Relaxed structures: Cu2ZnGeS4

In Cu2ZnGeS4, one Cu atom in 8 (site 1 of 2) was replaced by Ga or In. All runs used one cell of 32 atoms, in which the atoms and the lattice relaxed.

Cu2ZnGeS4 (I-4), relaxed in revTPSS (VASP):
{"group": "I-4", "cell": {"a": 5.323, "c": 10.544}, "sites": [["Cu", "2a", 0, 0, 0], ["Cu", "2d", 0, 0.5, 0.75], ["Ge", "2c", 0, 0.5, 0.25], ["S", "8g", 0.2434, 0.751, 0.1266], ["Zn", "2b", 0, 0, 0.5]]}

Cu2ZnGeS4 (I-4), relaxed in optB88-vdW (SIESTA):
{"group": "I-4", "cell": {"a": 5.405, "c": 10.732}, "sites": [["Cu", "2a", 0, 0, 0], ["Cu", "2d", 0, 0.5, 0.75], ["Ge", "2c", 0, 0.5, 0.25], ["S", "8g", 0.2445, 0.7534, 0.1261], ["Zn", "2b", 0, 0, 0.5]]}

Ga substituting for Cu (site 1 of 2) in Cu2ZnGeS4 (I-4), 1 in 8, relaxed in r2SCAN (VASP) (doubtful: two programs disagree under PBEsol):
{"group": "I-4", "cell": {"a": 7.588, "c": 21.275}, "sites": [["Cu", "2b", 0, 0, 0.5], ["Cu", "2c", 0, 0.5, 0.25], ["Cu", "2d", 0, 0.5, 0.75], ["Cu", "8g", 0.2474, 0.2512, 0.3719], ["Ga", "2a", 0, 0, 0], ["Ge", "8g", 0.2418, 0.7487, 0.3743], ["S", "8g", 0.0004, 0.2537, 0.1883], ["S", "8g", 0.0012, 0.2547, 0.6872], ["S", "8g", 0.0081, 0.2436, 0.4365], ["S", "8g", 0.0125, 0.2495, 0.938], ["Zn", "4e", 0, 0, 0.2505], ["Zn", "4f", 0, 0.5, 0.0058]]}

Ga substituting for Cu (site 1 of 2) in Cu2ZnGeS4 (I-4), 1 in 8, relaxed in PBEsol (VASP) (doubtful: two programs disagree under PBEsol):
{"group": "I-4", "cell": {"a": 7.543, "c": 21.169}, "sites": [["Cu", "2b", 0, 0, 0.5], ["Cu", "2c", 0, 0.5, 0.25], ["Cu", "2d", 0, 0.5, 0.75], ["Cu", "8g", 0.2467, 0.2513, 0.3729], ["Ga", "2a", 0, 0, 0], ["Ge", "8g", 0.2419, 0.7483, 0.3731], ["S", "8g", 0.0036, 0.744, 0.6875], ["S", "8g", 0.0045, 0.7458, 0.1887], ["S", "8g", 0.0077, 0.2425, 0.4369], ["S", "8g", 0.0113, 0.2506, 0.9375], ["Zn", "4e", 0, 0, 0.251], ["Zn", "4f", 0, 0.5, 0.0058]]}

Ga substituting for Cu (site 1 of 2) in Cu2ZnGeS4 (I-4), 1 in 8, relaxed in revTPSS (VASP):
{"group": "I-4", "cell": {"a": 7.603, "c": 21.315}, "sites": [["Cu", "2b", 0, 0, 0.5], ["Cu", "2c", 0, 0.5, 0.25], ["Cu", "2d", 0, 0.5, 0.75], ["Cu", "8g", 0.2476, 0.2519, 0.371], ["Ga", "2a", 0, 0, 0], ["Ge", "8g", 0.2418, 0.7478, 0.375], ["S", "8g", 0.0004, 0.253, 0.1889], ["S", "8g", 0.0014, 0.2556, 0.6871], ["S", "8g", 0.0111, 0.2433, 0.4367], ["S", "8g", 0.0139, 0.2496, 0.938], ["Zn", "4e", 0, 0, 0.2515], ["Zn", "4f", 0, 0.5, 0.0061]]}

Ga substituting for Cu (site 1 of 2) in Cu2ZnGeS4 (I-4), 1 in 8, relaxed in optB88-vdW (SIESTA):
{"group": "I-4", "cell": {"a": 7.729, "c": 21.742}, "sites": [["Cu", "2b", 0, 0, 0.5], ["Cu", "2c", 0, 0.5, 0.25], ["Cu", "2d", 0, 0.5, 0.75], ["Cu", "8g", 0.2465, 0.2511, 0.3733], ["Ga", "2a", 0, 0, 0], ["Ge", "8g", 0.2413, 0.7478, 0.3724], ["S", "8g", 0.006, 0.7442, 0.6878], ["S", "8g", 0.0078, 0.243, 0.4374], ["S", "8g", 0.0078, 0.7463, 0.1893], ["S", "8g", 0.0103, 0.2502, 0.9379], ["Zn", "4e", 0, 0, 0.251], ["Zn", "4f", 0, 0.5, 0.0057]]}

In substituting for Cu (site 1 of 2) in Cu2ZnGeS4 (I-4), 1 in 8, relaxed in r2SCAN (VASP):
{"group": "I-4", "cell": {"a": 7.633, "c": 21.327}, "sites": [["Cu", "2b", 0, 0, 0.5], ["Cu", "2c", 0, 0.5, 0.25], ["Cu", "2d", 0, 0.5, 0.75], ["Cu", "8g", 0.2417, 0.249, 0.3706], ["Ge", "8g", 0.2389, 0.7525, 0.3732], ["In", "2a", 0, 0, 0], ["S", "8g", 0.0015, 0.2514, 0.6893], ["S", "8g", 0.002, 0.2553, 0.1876], ["S", "8g", 0.0085, 0.244, 0.4368], ["S", "8g", 0.0115, 0.264, 0.9325], ["Zn", "4e", 0, 0, 0.248], ["Zn", "4f", 0, 0.5, 0.005]]}

In substituting for Cu (site 1 of 2) in Cu2ZnGeS4 (I-4), 1 in 8, relaxed in PBEsol (VASP):
{"group": "I-4", "cell": {"a": 7.58, "c": 21.241}, "sites": [["Cu", "2b", 0, 0, 0.5], ["Cu", "2c", 0, 0.5, 0.25], ["Cu", "2d", 0, 0.5, 0.75], ["Cu", "8g", 0.2417, 0.2488, 0.3705], ["Ge", "8g", 0.2386, 0.752, 0.3732], ["In", "2a", 0, 0, 0], ["S", "8g", 0.0007, 0.7474, 0.6896], ["S", "8g", 0.0008, 0.7439, 0.188], ["S", "8g", 0.0107, 0.2428, 0.4372], ["S", "8g", 0.0126, 0.2649, 0.932], ["Zn", "4e", 0, 0, 0.2482], ["Zn", "4f", 0, 0.5, 0.005]]}

In substituting for Cu (site 1 of 2) in Cu2ZnGeS4 (I-4), 1 in 8, relaxed in revTPSS (VASP):
{"group": "I-4", "cell": {"a": 7.651, "c": 21.36}, "sites": [["Cu", "2b", 0, 0, 0.5], ["Cu", "2c", 0, 0.5, 0.25], ["Cu", "2d", 0, 0.5, 0.75], ["Cu", "8g", 0.2412, 0.2494, 0.3694], ["Ge", "8g", 0.2385, 0.7523, 0.374], ["In", "2a", 0, 0, 0], ["S", "8g", 0.0017, 0.2518, 0.6895], ["S", "8g", 0.0022, 0.2552, 0.188], ["S", "8g", 0.0116, 0.2437, 0.4372], ["S", "8g", 0.0132, 0.2648, 0.9322], ["Zn", "4e", 0, 0, 0.2483], ["Zn", "4f", 0, 0.5, 0.0053]]}

In substituting for Cu (site 1 of 2) in Cu2ZnGeS4 (I-4), 1 in 8, relaxed in optB88-vdW (SIESTA):
{"group": "I-4", "cell": {"a": 7.772, "c": 21.826}, "sites": [["Cu", "2b", 0, 0, 0.5], ["Cu", "2c", 0, 0.5, 0.25], ["Cu", "2d", 0, 0.5, 0.75], ["Cu", "8g", 0.2412, 0.2493, 0.371], ["Ge", "8g", 0.2383, 0.7509, 0.3722], ["In", "2a", 0, 0, 0], ["S", "8g", 0.0038, 0.7469, 0.6897], ["S", "8g", 0.0048, 0.745, 0.1888], ["S", "8g", 0.0102, 0.2433, 0.4378], ["S", "8g", 0.0113, 0.2642, 0.9328], ["Zn", "4e", 0, 0, 0.249], ["Zn", "4f", 0, 0.5, 0.005]]}
